Relaxed surfaces of MgNiGe2O6 (R3)

Miller indices refer to the conventional cell with roughly a = 4.9 Å, c = 13.7 Å. A slab's termination, or an adsorbate's site, needn't be the most stable one. Unless it was free, the lattice is the bulk crystal's, which may come from another functional.

A (0001) slab (6 Ge, 3 Mg, 3 Ni and 18 O atoms, net moment 6 μB), relaxed in r2SCAN with the first 10 atoms held:
30
Lattice="4.9289 0 0 -2.4644 4.2685 0 0 0 27.4338" pbc="T T F"
Mg 0 2.846 11.74
O 1.497 0.099 12.644
O 4.095 1.247 12.644
O 1.801 2.923 12.644
Ge 2.464 1.423 13.522
Ge 0 0 13.888
O 3.296 0.172 14.765
O 0.965 1.328 14.765
O 3.132 2.769 14.765
Ni 0 2.846 15.694
Mg 0 0 7.727
O 1.858 0.03 8.044
O 3.974 1.594 8.044
O 1.561 2.644 8.044
Ge 0 2.846 8.984
Ge 2.464 1.423 9.178
O 0.841 1.568 10.168
O -1.527 2.756 10.168
O 0.686 4.213 10.168
Ni 0 0 11.115
Mg 2.464 1.423 16.312
O -0.668 1.478 17.244
O 1.518 2.951 17.244
O -0.85 4.108 17.244
Ge 0 0 18.217
Ge 0 2.846 18.41
O 0.662 1.392 19.358
O -1.59 2.999 19.358
O 0.928 4.145 19.358
Ni 2.464 1.423 19.852

A (10-17) slab (12 Ge, 6 Mg, 6 Ni and 36 O atoms, net moment 12 μB), relaxed in r2SCAN with the first 24 atoms held:
60
Lattice="4.9289 0 0 -2.4644 10.9625 0 0 0 25.6775" pbc="T T F"
O 1.631 0.674 10.904
Ni 2.464 8.251 11.032
Mg 0 9.806 11.058
O 3.296 6.414 11.209
O 3.961 1.717 11.384
Ge 2.464 4.759 11.817
O 0.667 7.934 11.908
O 1.801 3.029 11.987
Ge 0 6.204 12.079
O -1.499 9.243 12.51
O -0.834 4.552 12.688
Ni 2.464 1.167 12.816
Mg 0 2.721 12.841
O 0.832 10.293 12.993
O 1.497 5.595 13.167
Ge 0 8.637 13.6
O 0.667 0.849 13.691
O -0.663 6.907 13.771
Ge 2.464 10.082 13.862
O 3.43 2.158 14.293
O 1.631 8.43 14.471
Ni 0 5.045 14.599
Mg 2.464 6.6 14.625
O 0.832 3.208 14.776
O -1.434 8.38 7.273
O 0.889 9.455 7.635
Ni 2.517 0.164 7.844
O 0.696 0.063 8.319
Ge -0.078 7.85 8.35
O -0.511 6.075 8.443
Ge 2.496 9.283 8.481
O 3.38 1.456 8.936
O 1.615 7.637 9.105
Mg 2.646 5.98 9.325
O 0.846 2.568 9.44
Ni 0.023 4.336 9.354
O -0.965 8.721 9.708
Ge 0.001 0.894 9.922
O 3.113 4.06 10.038
O 1.795 10.092 10.167
Ge 2.455 2.294 10.317
O 0.986 5.36 10.723
O -0.993 9.474 14.936
Ge 0.007 1.573 15.372
O 3.171 4.737 15.526
O 1.811 10.767 15.601
Ge 2.467 2.973 15.777
O 0.947 6.097 15.987
O 1.591 1.322 16.262
Ni 2.283 8.863 16.323
Mg -0.014 10.5 16.31
O 3.288 7.216 16.538
O 3.993 2.365 16.737
Ge 2.437 5.587 17.227
O 0.519 8.757 17.226
Ge 0.068 6.994 17.347
O 1.83 3.832 17.382
Mg -0.06 3.802 17.676
O -0.898 5.482 18.082
O 1.432 6.473 18.421
